Relaxed crystal structures

YB3C3 (Pm-3n), relaxed in r2SCAN:
{"group": "Pm-3n", "cell": {"a": 4.803}, "sites": [["Y", "2a", 0, 0, 0], ["B", "6c", 0.25, 0, 0.5], ["C", "6d", 0.25, 0.5, 0]]}

YB3C3 (Cmme), relaxed in r2SCAN:
{"group": "Cmme", "cell": {"a": 7.332, "b": 8.183, "c": 4.936}, "sites": [["Y", "4b", 0.25, 0, 0.5], ["B", "4g", 0, 0.25, 0.3627], ["C", "4g", 0, 0.25, 0.6843], ["C", "8m", 0, 0.092, 0.1897], ["B", "8m", 0, 0.0982, 0.8755]]}

LaB3C3 (Cmme), relaxed in r2SCAN:
{"group": "Cmme", "cell": {"a": 8.108, "b": 8.241, "c": 4.946}, "sites": [["La", "4b", 0.25, 0, 0.5], ["B", "4g", 0, 0.25, 0.3602], ["C", "4g", 0, 0.25, 0.6822], ["C", "8m", 0, 0.0936, 0.1851], ["B", "8m", 0, 0.0987, 0.8728]]}

ScB3C3 (Pmm2), relaxed in r2SCAN:
{"group": "Pmm2", "cell": {"a": 3.465, "b": 5.315, "c": 7.359}, "sites": [["Sc", "1c", 0.5, 0, 0.212], ["Sc", "1d", 0.5, 0.5, 0.9129], ["C", "2g", 0, 0.1472, -0.0181], ["B", "2g", 0, 0.3327, 0.1479], ["C", "2g", 0, 0.2564, 0.3511], ["B", "1a", 0, 0, 0.4498], ["B", "1b", 0, 0.5, 0.4723], ["C", "1a", 0, 0, 0.6543], ["C", "1b", 0, 0.5, 0.6902], ["B", "2g", 0, 0.2307, 0.771]]}

ScB3C3 (P63/mcm), relaxed in r2SCAN:
{"group": "P6_3/mcm", "cell": {"a": 4.698, "c": 7.533}, "sites": [["Sc", "2b", 0, 0, 0], ["B", "6g", 0.3424, 0, 0.25], ["C", "6g", 0.671, 0, 0.25]]}

LuB3C3 (P-62m), relaxed in r2SCANh:
{"group": "P-62m", "cell": {"a": 4.71, "c": 3.977}, "sites": [["Lu", "1a", 0, 0, 0], ["B", "3g", 0.3429, 0, 0.5], ["C", "3g", 0.6703, 0, 0.5]]}

ScB3C3 (P-62m), relaxed in r2SCANh:
{"group": "P-62m", "cell": {"a": 4.691, "c": 3.762}, "sites": [["Sc", "1a", 0, 0, 0], ["B", "3g", 0.3428, 0, 0.5], ["C", "3g", 0.6718, 0, 0.5]]}

ErB3C3 (P-62m), relaxed in r2SCANh:
{"group": "P-62m", "cell": {"a": 4.71, "c": 4.048}, "sites": [["Er", "1a", 0, 0, 0], ["B", "3g", 0.3429, 0, 0.5], ["C", "3g", 0.6699, 0, 0.5]]}

LuB3C3 (P-62m), relaxed in r2SCAN:
{"group": "P-62m", "cell": {"a": 4.716, "c": 3.98}, "sites": [["Lu", "1a", 0, 0, 0], ["B", "3g", 0.343, 0, 0.5], ["C", "3g", 0.6699, 0, 0.5]]}
